Crystal record: Mn15Co (Cmmm)

This crystal was modelled from V15Co (Cmmm; itself a constructed crystal) by replacing V by Mn.

How was it computed?
The DFT code relaxed the cell in PBEsol, with the DFT code's soft PAW datasets, plane waves to 420 eV, Gaussian smearing of 0.1 eV.

Computing times, on virtual CPUs of a shared AMD EPYC server
Method | k-points | One run
PBEsol | 7×7×4 | 2.2 min on 8 CPUs
r2SCAN | 7×7×4 | 93 s on 4 CPUs
One run is the wall time to compute the 16-atom cell from scratch, at fixed geometry with those k-points, plus any analysis of its bands, orbitals and charges, which differs between methods.

The cell's proportions changed by 39% as it relaxed.

Where are the atoms?
data_Mn15Co
_symmetry_space_group_name_H-M 'Cmmm'
_symmetry_Int_Tables_number 65
_cell_length_a 6.869
_cell_length_b 7.01
_cell_length_c 6.999
_cell_angle_alpha 90
_cell_angle_beta 90
_cell_angle_gamma 90
loop_
_atom_site_label
_atom_site_fract_x
_atom_site_fract_y
_atom_site_fract_z
Mn1 0 0 0
Mn2 0 0.5 0
Mn3 0 0.5 0.5
Mn4 0.25 0.25 0
Mn5 0.25 0.25 0.5
Mn6 0 0.2476 0.2524
Mn7 0.2506 0 0.2523
Co1 0 0 0.5

What does the calculation predict?


The spins were started parallel, and another order may lie lower. The hybrid HSE06 in a DFT program has no result, as its electronic state failed the program's own checks. The hybrid HSEsol in a DFT program has no result, as its electronic state failed the program's own checks.

What is known of its stability?
r2SCAN in a DFT program and the machine-learned potential SevenNet-0 relax the crystal into a higher symmetry, or very nearly so.